Relaxed structures from a DFT study of Cl substituting for Ru at the Σ5 (310)[001] symmetric tilt grain boundary in CsCl-type RuAl

They can include metastable forms and reference structures, such as a clean host or a free molecule. Learned potentials proposed many of the starting structures, and made any amorphous part.

A bicrystal and its third vector (Al26ClRu25), relaxed in r2SCAN:
52
Lattice="2.983 0 0 0 9.4332 -0.0013 0.0003 -0.0035 25.2707" pbc="T T T"
Ru 1.493 8.678 0.616
Al 0.001 4.097 0.855
Ru 1.493 5.921 1.699
Al 0.001 0.975 1.963
Ru 1.493 2.961 2.534
Al 0.001 7.743 2.647
Al 0.001 4.813 3.622
Ru 1.493 0.098 3.689
Al 0.001 2.037 4.526
Ru 1.493 6.709 4.507
Ru 1.493 3.875 5.482
Al 0.001 8.545 5.554
Ru 1.493 1.05 6.406
Al 0.001 5.765 6.407
Al 0.001 2.936 7.369
Ru 1.493 7.607 7.414
Al 0.001 0.113 8.269
Ru 1.493 4.819 8.307
Ru 1.493 2.022 9.285
Al 0.001 6.619 9.338
Ru 1.493 8.556 10.132
Al 0.001 3.907 10.193
Al 0.001 0.933 10.967
Ru 1.493 5.693 11.359
Al 0.001 7.726 11.939
Ru 1.493 0.071 13.052
Cl 0.002 2.209 13.103
Al 0.001 5.487 13.455
Ru 1.493 3.711 14.394
Al 0.001 8.281 14.648
Ru 1.493 6.407 15.381
Al 0.001 1.7 15.54
Ru 1.493 9.296 16.345
Al 0.001 4.573 16.375
Ru 1.493 2.705 17.278
Al 0.001 7.401 17.312
Al 0.001 0.824 18.267
Ru 1.493 5.535 18.261
Al 0.001 3.626 19.151
Ru 1.493 8.371 19.188
Ru 1.493 1.776 20.146
Al 0.001 6.521 20.148
Ru 1.493 4.591 21.012
Al 0.001 9.297 21.055
Al 0.001 2.798 22.044
Ru 1.493 7.426 22.108
Al 0.001 5.466 22.781
Ru 1.493 0.932 22.934
Al 0.001 8.613 23.762
Ru 1.493 3.787 24.105
Al 0.001 1.763 24.71
Ru 0.002 6.528 24.973
